Relaxed structures from a DFT study of a regular O atom near the interface of amorphous HfO2 on amorphous InGa3Zn2O8

They can include metastable forms and reference structures, such as a clean host or a free molecule. Learned potentials proposed many of the starting structures, and made any amorphous part.

A reaction's end (Ga30HHf40In10O160Zn20, charge +1), relaxed in r2SCAN:
261
Lattice="11 0 0 0 11 0 0 0 25.96" pbc="T T T"
O 6.244 8.417 0.033
Ga 0.865 4.853 0.172
O 0.624 1.323 0.374
Ga 1.815 9.376 0.553
O 4.287 -0.001 0.67
O 4.52 5.752 0.762
O 0.443 8.153 0.87
O 3.437 8.457 0.924
Zn 4.809 1.891 0.992
O 10.277 5.858 0.957
In 9.767 2.419 1.084
O 7.742 9.959 1.304
Zn 7.314 0.837 1.686
O 1.829 5.554 1.657
O 7.191 5.828 1.704
Zn 7.083 7.986 1.767
In 9.831 9.804 1.794
Zn 5.693 4.569 2.05
O 1.105 10.394 1.959
Ga 1.44 1.293 2.098
O 6.305 2.638 2.126
Ga 4.503 9.77 2.079
O 3.19 2.034 2.184
O 0.648 3.071 2.317
Ga 0.528 6.819 2.264
O 9.002 7.779 2.356
O 9.376 0.858 2.492
Ga 8.897 5.691 2.513
In 3.483 6.774 2.48
Zn 2.596 3.869 2.602
O 9.082 3.766 2.694
O 5.245 8.076 2.877
O 5.799 0.054 2.952
O 1.734 7.894 3.154
O 4.205 4.852 3.354
O 3.386 10.162 3.508
Zn 7.595 2.854 3.611
O 10.624 5.867 3.584
Zn 4.09 0.99 3.703
Ga 10.939 4.055 3.729
Ga 1.548 9.688 3.752
O 1.19 0.837 4.044
O 10.397 9.611 3.963
O 8.192 6.064 4.301
Ga 6.775 10.661 4.437
In 10.1 0.716 4.545
In 9.124 7.941 4.5
O 1.86 4.117 4.587
Ga 5.546 7.907 4.706
O 7.165 8.903 4.693
O 8.022 0.991 4.927
O 3.348 6.793 4.857
O 10.402 2.902 5.073
O 6.665 3.551 5.099
Ga 3.474 4.988 5.133
O 3.796 1.996 5.249
Ga 7.225 5.198 5.545
In 1.803 2.188 5.551
O 5.841 6.393 5.667
O 1.685 9.337 5.651
O 5.86 0.211 5.94
Ga 2.736 7.91 6.121
Zn 5.127 2.945 6.184
O 4.567 8.624 6.28
O 9.735 7.909 6.472
H 2.421 10.351 6.506
O 10.674 0.274 6.568
Zn 10.994 9.335 6.706
Ga 7.427 1.102 6.755
Ga 10.334 3.452 6.844
O 4.02 4.485 6.838
Ga 4.764 10.303 7.06
O 0.97 2.729 7.343
O 7.897 5.195 7.286
O 10.485 5.201 7.263
O 2.951 10.817 7.261
Zn 5.636 7.152 7.398
O 6.287 2.296 7.584
O 9.025 2.332 7.563
Ga 9.08 6.636 7.639
O 2.011 7.402 7.72
O 8.228 10.771 7.825
Ga 9.865 0.628 8.199
O 7.368 7.647 8.203
Zn 0.881 5.867 8.31
O 5.705 10.383 8.597
In 7.636 3.599 8.697
O 0.38 9.766 8.67
Ga 4.155 4.63 8.799
O 4.518 6.628 8.871
Ga 7.4 9.408 8.866
Ga 2.16 10.268 8.91
Zn 1.762 2.596 9.006
O 3.751 2.817 9.13
Zn 5.448 1.491 9.187
O 10.173 6.885 9.228
Ga 2.829 7.352 9.463
O 5.961 4.605 9.584
O 2.347 5.424 9.594
O 3.442 9.142 9.582
O 1.951 0.741 9.923
O 9.894 0.992 10.025
Ga 10.692 8.668 10.036
O 7.151 2.023 10.094
O 8.916 9.313 10.129
In 6.286 6.622 10.196
O 8.837 4.142 10.439
O 6.394 8.821 10.475
O 1.321 7.801 10.603
Ga 9.528 5.85 10.696
Ga 4.827 9.861 10.7
O 4.816 0.68 10.794
O 1.14 3.091 10.76
Ga 8.293 0.903 11.011
Zn 0.486 0.438 11.121
In 3.292 1.978 11.213
O 8.113 6.842 11.175
Ga 1.831 4.762 11.43
Zn 7.208 3.439 11.564
O 3.548 4.01 11.664
O 10.959 5.283 11.681
Ga 7.928 8.788 11.691
O 0.081 9.59 11.845
O 5.043 6.676 11.867
In 10.256 3.122 12.022
O 7.666 10.659 12.209
O 4.492 9.34 12.407
O 8.34 2.077 12.499
Ga 4.718 5.051 12.534
Ga 1.127 8.018 12.497
O 10.962 1.267 12.799
O 2.097 6.298 12.822
O 2.776 0.906 12.916
O 6.237 4.133 12.974
Zn 5.678 8.034 13.205
O 1.28 3.699 13.317
O 10.568 7.379 13.384
O 7.581 8.218 13.384
Zn 10.367 10.398 13.459
Zn 3.436 10.203 13.646
O 9.7 4.176 13.816
Hf 0.24 5.5 13.874
Hf 7.396 0.787 14.087
Hf 1.534 1.911 14.102
O 2.083 8.6 14.066
O 4.292 5.225 14.38
Zn 8.908 7.422 14.539
O 5.706 2.016 14.7
Hf 3.167 6.909 14.716
O 8.919 10.664 14.724
Hf 5.751 4.009 15.043
O 4.907 7.926 14.979
O 0.542 10.819 15.043
O 8.436 2.12 15.337
O 6.112 10.602 15.263
O 1.654 5.647 15.37
O 2.996 2.404 15.495
O 3.294 10.552 15.538
O 7.343 5.049 15.595
O 10.071 5.935 15.615
O 0.344 2.229 15.736
Hf 9.144 4.059 15.821
Hf 9.925 0.845 16.098
Hf 4.589 0.973 16.111
O 7.943 7.861 16.164
Hf 1.548 9.458 16.158
Hf 6.162 8.852 16.423
O 2.684 7.663 16.604
O 10.982 8.101 16.698
O 5.402 3.952 17.026
Hf 1.814 2.989 17.145
O 10.958 4.122 17.078
Hf 0.684 6.204 17.083
O 10.134 10.378 17.486
O 5.945 1.211 17.601
O 5.473 7.186 17.558
O 8.44 4.271 17.734
Hf 9.132 8.49 17.738
Hf 6.853 5.63 17.797
O 9.51 1.833 17.875
O 3.491 1.876 17.888
O 4.938 9.718 17.915
O 7.495 9.704 17.883
O 2.144 10.08 17.901
O 2.187 4.819 18.018
Hf 3.681 8.082 18.43
O 1.038 1.77 18.549
O 8.239 6.847 18.691
Hf 5.273 2.844 18.789
Hf 10.05 3.648 18.911
O 10.754 5.767 18.919
O 1.653 7.512 18.991
Hf 10.071 0.415 19.239
Hf 6.405 10.939 19.198
Hf 2.677 0.495 19.31
O 6.084 4.768 19.421
O 10.135 8.442 19.543
O 3.837 6.457 19.671
O 6.914 2.099 19.788
Hf 1.783 5.618 19.921
O 4.63 0.932 19.986
O 3.259 9.422 20.093
O 8.357 10.806 20.107
O 0.772 10.794 20.186
O 0.736 3.893 20.327
O 8.87 4.533 20.299
O 9.861 2.076 20.45
O 4.188 3.444 20.428
Hf 9.462 6.513 20.451
Hf 0.968 8.774 20.507
O 6.132 9.742 20.908
O 2.372 1.592 21.128
Hf 4.745 5.328 21.166
Hf 7.598 3.261 21.272
O 0.406 6.794 21.279
O 8.048 7.69 21.325
Hf 0.565 2.27 21.512
O 2.663 5.593 21.748
Hf 8.084 9.638 21.791
Hf 4.374 9.049 21.861
O 10.255 9.463 21.928
Hf 4.217 2.007 21.985
O 6.638 4.911 21.985
O 5.284 7.181 22.019
O 2.284 8.444 22.148
O 6.228 2.146 22.511
O 9.133 5.746 22.526
O 4.253 10.966 22.528
O 8.71 2.79 22.913
O 4.241 3.967 22.899
Hf 7.222 6.69 22.952
O 0.504 3.458 23.119
Hf 1.635 6.77 23.068
O 0.431 0.929 23.227
O 7.124 8.738 23.461
O 8.652 10.763 23.478
Hf 10.65 10.152 23.723
Hf 9.689 4.336 23.822
O 3.182 1.72 24.021
O 0.348 8.216 23.981
O 4.259 8.922 24.023
Hf 7.116 2.219 24.399
O 3.087 6.347 24.424
O 0.299 5.792 24.508
O 5.777 5.966 24.475
Hf 3.941 10.866 24.558
O 6.095 0.33 24.722
Hf 1.284 2.164 24.656
Hf 4.139 4.475 24.773
O 8.408 6.741 24.78
O 8.037 3.982 25
O 1.94 10.319 24.963
Hf 7.494 9.93 25.122
O 5.439 3.02 25.418
Hf 10.183 7.364 25.38
Hf 4.613 7.454 25.357
O 10.671 3.499 25.52
O 2.331 3.814 25.494
O 9.599 9.437 25.48
Zn 7.215 5.514 25.79
O 8.239 1.349 25.902

A reaction's end (Ga30HHf40In10O160Zn20, charge +1), relaxed in r2SCAN:
261
Lattice="11 0 0 0 11 0 0 0 25.96" pbc="T T T"
O 6.248 8.408 0.038
Ga 0.866 4.852 0.178
O 0.616 1.322 0.357
Ga 1.82 9.359 0.533
O 4.286 10.987 0.667
O 4.52 5.751 0.778
O 0.469 8.127 0.858
O 3.438 8.448 0.941
Zn 4.807 1.884 0.975
O 10.278 5.849 0.963
In 9.761 2.42 1.081
O 7.734 9.957 1.307
Zn 7.307 0.838 1.684
O 1.829 5.543 1.676
O 7.193 5.828 1.711
Zn 7.094 7.975 1.766
In 9.825 9.809 1.784
O 1.091 10.396 1.923
Ga 1.435 1.292 2.079
O 6.29 2.627 2.134
Zn 5.688 4.563 2.063
Ga 4.497 9.761 2.082
O 3.184 2.023 2.159
O 0.638 3.053 2.318
Ga 0.523 6.81 2.269
O 9.029 7.783 2.344
O 9.379 0.849 2.491
Ga 8.904 5.664 2.514
In 3.478 6.763 2.514
Zn 2.595 3.847 2.604
O 9.068 3.752 2.677
O 5.794 0.04 2.949
O 5.238 8.073 2.899
O 1.717 7.901 3.169
O 4.186 4.834 3.365
O 3.367 10.172 3.501
Zn 7.602 2.85 3.616
O 10.628 5.843 3.59
Zn 4.106 1 3.675
Ga 1.526 9.703 3.697
Ga 10.981 4.033 3.763
O 1.197 0.808 4.049
O 10.431 9.611 3.964
O 8.186 6.08 4.289
Ga 6.778 10.673 4.434
In 10.098 0.727 4.543
In 9.16 7.931 4.484
O 1.837 4.021 4.611
Ga 5.61 7.937 4.712
O 7.213 8.922 4.679
O 8.021 0.998 4.928
O 3.246 6.717 4.879
O 10.341 2.896 5.069
O 6.665 3.571 5.086
Ga 3.432 4.921 5.143
O 3.835 2.053 5.192
Ga 7.223 5.213 5.539
In 1.861 2.062 5.623
O 5.834 6.41 5.661
O 1.696 9.322 5.66
O 5.862 0.198 5.94
Zn 5.154 2.955 6.187
Ga 2.782 7.855 6.165
H 2.176 10.081 6.171
O 4.562 8.631 6.255
O 9.757 7.88 6.459
O 10.688 0.266 6.561
Ga 7.423 1.079 6.762
Ga 10.344 3.44 6.835
O 4.023 4.475 6.847
Zn 10.935 9.334 6.765
Ga 4.697 10.345 7.053
O 2.935 10.874 7.21
O 0.97 2.7 7.346
O 7.898 5.196 7.277
O 10.493 5.184 7.281
Zn 5.642 7.168 7.399
O 6.299 2.291 7.583
O 9.036 2.326 7.573
Ga 9.084 6.626 7.642
O 1.986 7.42 7.736
O 8.251 10.76 7.818
Ga 9.878 0.638 8.206
O 7.378 7.651 8.193
Zn 0.875 5.863 8.339
O 5.707 10.38 8.569
In 7.643 3.599 8.695
O 0.384 9.796 8.677
Ga 4.154 4.637 8.801
Ga 2.19 10.338 8.828
O 4.51 6.647 8.862
Ga 7.392 9.413 8.858
Zn 1.762 2.603 9.017
O 3.752 2.825 9.137
Zn 5.449 1.482 9.178
O 10.174 6.893 9.226
Ga 2.821 7.379 9.472
O 5.962 4.617 9.569
O 2.354 5.438 9.602
O 3.421 9.168 9.567
O 1.954 0.755 9.93
O 9.897 0.998 10.034
Ga 10.7 8.69 10.041
O 7.15 2.028 10.095
O 8.914 9.318 10.127
In 6.281 6.628 10.191
O 8.834 4.151 10.44
O 6.387 8.826 10.468
O 1.312 7.799 10.612
Ga 9.527 5.86 10.698
Ga 4.811 9.86 10.685
O 4.826 0.679 10.791
O 1.127 3.111 10.758
Ga 8.293 0.907 11.012
Zn 0.497 0.438 11.122
In 3.304 1.979 11.21
O 8.108 6.849 11.171
Ga 1.831 4.771 11.436
Zn 7.213 3.443 11.567
O 3.545 4.011 11.67
O 10.955 5.295 11.686
Ga 7.922 8.794 11.686
O 0.08 9.597 11.85
O 5.04 6.676 11.863
In 10.258 3.126 12.019
O 7.665 10.664 12.21
O 4.474 9.335 12.393
O 8.344 2.08 12.5
Ga 4.718 5.052 12.534
Ga 1.125 8.024 12.502
O 10.971 1.273 12.801
O 2.095 6.304 12.826
O 2.789 0.919 12.921
O 6.236 4.134 12.976
Zn 5.67 8.042 13.198
O 1.281 3.709 13.319
O 10.565 7.388 13.392
O 7.573 8.225 13.379
Zn 10.367 10.408 13.46
Zn 3.437 10.207 13.643
O 9.7 4.177 13.817
Hf 0.236 5.506 13.877
Hf 7.398 0.79 14.087
Hf 1.54 1.922 14.101
O 2.083 8.603 14.07
O 4.292 5.228 14.379
Zn 8.906 7.438 14.534
O 5.709 2.018 14.702
Hf 3.166 6.911 14.717
O 8.918 10.666 14.725
Hf 5.747 4.011 15.045
O 4.906 7.931 14.977
O 0.539 10.814 15.046
O 8.441 2.123 15.338
O 6.113 10.604 15.264
O 1.653 5.65 15.371
O 3.003 2.413 15.497
O 3.295 10.556 15.537
O 7.338 5.051 15.598
O 10.069 5.938 15.619
O 0.355 2.223 15.741
Hf 9.14 4.064 15.82
Hf 9.928 0.846 16.099
Hf 4.59 0.976 16.11
O 7.944 7.866 16.161
Hf 1.55 9.458 16.157
Hf 6.161 8.853 16.422
O 2.685 7.663 16.606
O 10.984 8.102 16.701
O 5.402 3.951 17.029
Hf 1.816 2.989 17.148
O 10.956 4.121 17.077
Hf 0.682 6.203 17.084
O 10.13 10.378 17.489
O 5.945 1.208 17.603
O 5.473 7.185 17.556
O 8.438 4.271 17.735
Hf 9.132 8.489 17.739
Hf 6.851 5.628 17.799
O 9.511 1.833 17.877
O 3.491 1.874 17.889
O 4.938 9.715 17.919
O 7.494 9.702 17.886
O 2.147 10.079 17.902
O 2.186 4.82 18.019
Hf 3.681 8.082 18.431
O 1.039 1.772 18.555
O 8.238 6.847 18.691
Hf 5.273 2.842 18.791
Hf 10.049 3.648 18.91
O 10.753 5.767 18.92
O 1.654 7.512 18.994
Hf 10.069 0.414 19.241
Hf 6.404 10.936 19.201
Hf 2.676 0.493 19.311
O 6.084 4.766 19.425
O 10.134 8.441 19.545
O 3.838 6.456 19.674
O 6.914 2.097 19.79
Hf 1.782 5.618 19.922
O 4.63 0.93 19.988
O 3.259 9.419 20.097
O 8.356 10.804 20.11
O 0.771 10.793 20.186
O 0.735 3.894 20.327
O 8.868 4.533 20.299
O 4.188 3.442 20.43
O 9.858 2.077 20.452
Hf 9.462 6.512 20.452
Hf 0.968 8.773 20.51
O 6.132 9.739 20.913
O 2.372 1.591 21.13
Hf 4.745 5.325 21.167
Hf 7.599 3.26 21.272
O 0.406 6.793 21.282
O 8.047 7.689 21.329
Hf 0.564 2.27 21.509
O 2.663 5.592 21.75
Hf 8.085 9.636 21.795
Hf 4.373 9.043 21.864
O 10.254 9.466 21.931
Hf 4.216 2.004 21.985
O 6.638 4.908 21.989
O 5.286 7.177 22.023
O 2.284 8.442 22.154
O 6.228 2.142 22.511
O 9.132 5.745 22.526
O 4.251 10.961 22.529
O 8.709 2.791 22.917
O 4.239 3.964 22.901
Hf 7.222 6.687 22.955
O 0.5 3.461 23.116
Hf 1.635 6.768 23.07
O 0.431 0.93 23.224
O 7.13 8.733 23.468
O 8.653 10.761 23.485
Hf 10.652 10.153 23.726
Hf 9.686 4.338 23.826
O 3.181 1.718 24.023
O 0.34 8.212 23.978
O 4.264 8.916 24.03
Hf 7.118 2.214 24.396
O 3.088 6.345 24.43
O 0.301 5.791 24.513
O 5.775 5.96 24.483
Hf 1.282 2.171 24.649
Hf 3.94 10.862 24.556
O 6.094 0.326 24.721
Hf 4.14 4.473 24.773
O 8.411 6.725 24.783
O 1.94 10.306 24.95
O 8.037 3.974 25.008
Hf 7.492 9.929 25.125
O 5.441 3.017 25.415
Hf 4.613 7.447 25.37
Hf 10.184 7.359 25.384
O 10.672 3.502 25.52
O 2.332 3.816 25.497
O 9.602 9.433 25.49
Zn 7.212 5.504 25.797
O 8.236 1.34 25.904

A reaction's end (Ga30HHf40In10O160Zn20, charge +1), relaxed in r2SCAN:
261
Lattice="11 0 0 0 11 0 0 0 25.96" pbc="T T T"
O 6.24 8.418 0.013
Ga 0.858 4.838 0.161
O 0.642 1.336 0.404
Ga 1.794 9.383 0.555
O 4.26 0.024 0.686
O 4.509 5.751 0.731
O 0.411 8.162 0.877
O 3.427 8.472 0.895
O 10.257 5.853 0.952
Zn 4.776 1.901 1.054
In 9.749 2.397 1.063
O 7.707 9.973 1.311
O 1.823 5.546 1.63
Zn 7.287 0.841 1.689
O 7.164 5.829 1.682
Zn 7.038 8.004 1.773
In 9.803 9.792 1.793
Zn 5.693 4.565 2.032
O 1.102 10.386 1.98
Ga 1.432 1.3 2.131
O 6.316 2.639 2.11
Ga 4.489 9.792 2.09
Ga 0.519 6.795 2.246
O 3.191 2.042 2.309
O 0.639 3.102 2.328
In 3.485 6.785 2.42
O 8.945 7.77 2.362
O 9.364 0.863 2.482
Ga 8.854 5.724 2.495
O 9.036 3.763 2.692
Zn 2.572 3.909 2.66
O 5.237 8.091 2.847
O 5.751 0.082 3.005
O 1.74 7.847 3.121
O 4.243 4.908 3.34
O 3.361 10.114 3.525
Zn 7.551 2.81 3.634
O 10.596 5.873 3.57
Ga 10.771 4.05 3.65
Ga 1.529 9.624 3.749
Zn 3.984 0.93 3.841
O 10.343 9.597 3.936
O 1.157 0.885 4.032
O 8.18 6.017 4.305
In 10.089 0.685 4.537
In 9.07 7.929 4.513
Ga 6.76 10.634 4.453
O 1.984 4.212 4.612
Ga 5.448 7.862 4.704
O 7.103 8.864 4.692
O 3.472 6.924 4.837
O 8.016 0.995 4.912
O 10.427 2.943 5.083
O 6.565 3.518 5.092
Ga 3.581 5.104 5.143
In 1.679 2.332 5.485
Ga 7.199 5.148 5.541
O 3.648 1.719 5.558
O 1.604 9.272 5.593
O 5.84 6.36 5.678
O 5.909 0.177 5.994
Ga 2.754 8.006 6.129
Zn 5.046 2.883 6.221
O 4.606 8.61 6.36
O 9.711 7.936 6.472
O 10.689 0.303 6.552
H 3.211 0.697 6.714
Zn 0.014 9.354 6.688
Ga 7.455 1.099 6.769
O 4.051 4.497 6.838
Ga 10.302 3.492 6.867
Ga 4.913 10.225 7.171
O 7.922 5.165 7.262
O 10.497 5.239 7.254
O 0.933 2.761 7.361
Zn 5.687 7.124 7.414
O 3.236 10.974 7.421
O 6.287 2.285 7.588
O 9.013 2.337 7.554
Ga 9.097 6.636 7.629
O 2.053 7.396 7.705
O 8.283 10.754 7.809
Ga 9.897 0.638 8.191
O 7.413 7.619 8.225
Zn 0.909 5.888 8.293
O 0.429 9.791 8.65
In 7.633 3.603 8.702
O 5.843 10.361 8.7
Ga 4.168 4.655 8.811
O 4.551 6.637 8.89
Ga 7.494 9.38 8.895
Ga 2.203 10.342 8.87
Zn 1.762 2.641 9.006
O 3.751 2.848 9.124
Zn 5.447 1.528 9.2
O 10.209 6.901 9.225
Ga 2.862 7.386 9.44
O 3.485 9.181 9.503
O 5.976 4.611 9.598
O 2.366 5.444 9.588
O 1.936 0.777 9.923
O 9.903 1.001 10.017
Ga 10.752 8.679 10.021
O 7.158 2.04 10.107
O 8.97 9.306 10.146
In 6.312 6.616 10.233
O 8.863 4.151 10.429
O 6.44 8.781 10.515
O 1.377 7.828 10.601
Ga 9.56 5.859 10.685
Ga 4.883 9.869 10.66
O 4.803 0.691 10.776
O 1.148 3.12 10.765
Ga 8.306 0.918 11.01
Zn 0.488 0.439 11.12
In 3.284 1.989 11.211
O 8.151 6.835 11.202
Ga 1.849 4.791 11.419
Zn 7.238 3.459 11.575
O 3.554 4.018 11.666
O 10.982 5.305 11.684
Ga 7.968 8.78 11.711
O 0.108 9.594 11.845
O 5.051 6.674 11.888
In 10.279 3.133 12.026
O 7.693 10.662 12.204
O 4.503 9.352 12.368
O 8.358 2.086 12.5
Ga 4.724 5.047 12.546
Ga 1.153 8.027 12.497
O 10.973 1.27 12.798
O 2.114 6.304 12.823
O 2.79 0.916 12.918
O 6.249 4.135 12.98
Zn 5.688 8.058 13.193
O 1.282 3.701 13.33
O 10.592 7.396 13.392
O 7.595 8.227 13.402
Zn 10.38 10.397 13.458
Zn 3.458 10.208 13.624
O 9.704 4.19 13.811
Hf 0.252 5.51 13.873
Hf 7.41 0.79 14.084
Hf 1.543 1.911 14.105
O 2.108 8.606 14.062
O 4.298 5.219 14.39
Zn 8.922 7.421 14.545
O 5.717 2.016 14.698
Hf 3.183 6.911 14.715
O 8.931 10.667 14.722
Hf 5.76 4.008 15.046
O 4.919 7.933 14.97
O 0.55 10.819 15.042
O 8.447 2.125 15.335
O 6.125 10.604 15.26
O 1.662 5.657 15.37
O 3.007 2.408 15.495
O 3.309 10.554 15.522
O 7.348 5.053 15.597
O 10.076 5.944 15.614
O 0.356 2.225 15.742
Hf 9.15 4.066 15.817
Hf 9.933 0.847 16.099
Hf 4.596 0.976 16.105
Hf 1.566 9.461 16.146
O 7.948 7.859 16.168
Hf 6.169 8.853 16.419
O 2.697 7.666 16.602
O 10.992 8.109 16.695
O 5.409 3.951 17.027
Hf 1.82 2.993 17.144
O 10.962 4.127 17.072
Hf 0.689 6.21 17.081
O 10.13 10.381 17.489
O 5.947 1.211 17.599
O 5.476 7.185 17.553
O 8.445 4.272 17.73
Hf 9.137 8.492 17.736
Hf 6.857 5.63 17.796
O 9.513 1.836 17.875
O 3.494 1.878 17.886
O 4.943 9.716 17.915
O 7.498 9.704 17.882
O 2.151 10.091 17.889
O 2.19 4.822 18.017
Hf 3.687 8.081 18.428
O 1.04 1.781 18.553
O 8.241 6.848 18.691
Hf 5.273 2.845 18.789
Hf 10.054 3.649 18.907
O 10.756 5.768 18.916
O 1.656 7.514 18.985
Hf 10.068 0.418 19.241
Hf 6.403 10.938 19.194
Hf 2.674 0.5 19.306
O 6.085 4.767 19.42
O 10.136 8.441 19.541
O 3.838 6.457 19.669
O 6.912 2.098 19.79
Hf 1.783 5.62 19.917
O 4.627 0.933 19.985
O 3.255 9.423 20.089
O 8.354 10.807 20.105
O 0.77 10.793 20.178
O 0.734 3.898 20.331
O 8.869 4.532 20.294
O 4.184 3.446 20.425
Hf 9.462 6.511 20.447
O 9.86 2.079 20.451
Hf 0.968 8.775 20.502
O 6.127 9.743 20.904
O 2.367 1.591 21.13
Hf 4.742 5.328 21.165
Hf 7.598 3.262 21.27
O 0.404 6.794 21.275
O 8.048 7.691 21.32
Hf 0.563 2.275 21.513
O 2.661 5.594 21.746
Hf 8.078 9.638 21.786
Hf 4.368 9.054 21.856
O 10.252 9.463 21.924
Hf 4.213 2.008 21.981
O 6.636 4.912 21.982
O 5.278 7.184 22.014
O 2.277 8.444 22.146
O 6.223 2.147 22.514
O 9.13 5.742 22.521
O 4.248 10.969 22.529
O 8.702 2.79 22.915
O 4.239 3.966 22.898
Hf 7.217 6.693 22.942
O 0.5 3.455 23.125
Hf 1.627 6.77 23.062
O 0.417 0.928 23.228
O 7.112 8.741 23.454
O 8.644 10.759 23.474
Hf 10.638 10.15 23.719
Hf 9.68 4.332 23.819
O 3.174 1.718 24.015
O 0.342 8.216 23.984
O 4.241 8.931 24.014
Hf 7.09 2.224 24.406
O 3.078 6.345 24.416
O 0.292 5.788 24.509
O 5.771 5.967 24.457
Hf 3.933 10.872 24.561
O 6.076 0.33 24.723
Hf 1.281 2.148 24.658
Hf 4.128 4.474 24.773
O 8.401 6.74 24.767
O 8.031 3.976 25.008
O 1.921 10.335 24.967
Hf 7.481 9.935 25.117
Hf 4.608 7.459 25.333
O 5.416 3.015 25.437
Hf 10.173 7.36 25.375
O 10.66 3.487 25.518
O 2.325 3.8 25.488
O 9.579 9.435 25.482
Zn 7.202 5.518 25.771
O 8.226 1.332 25.887
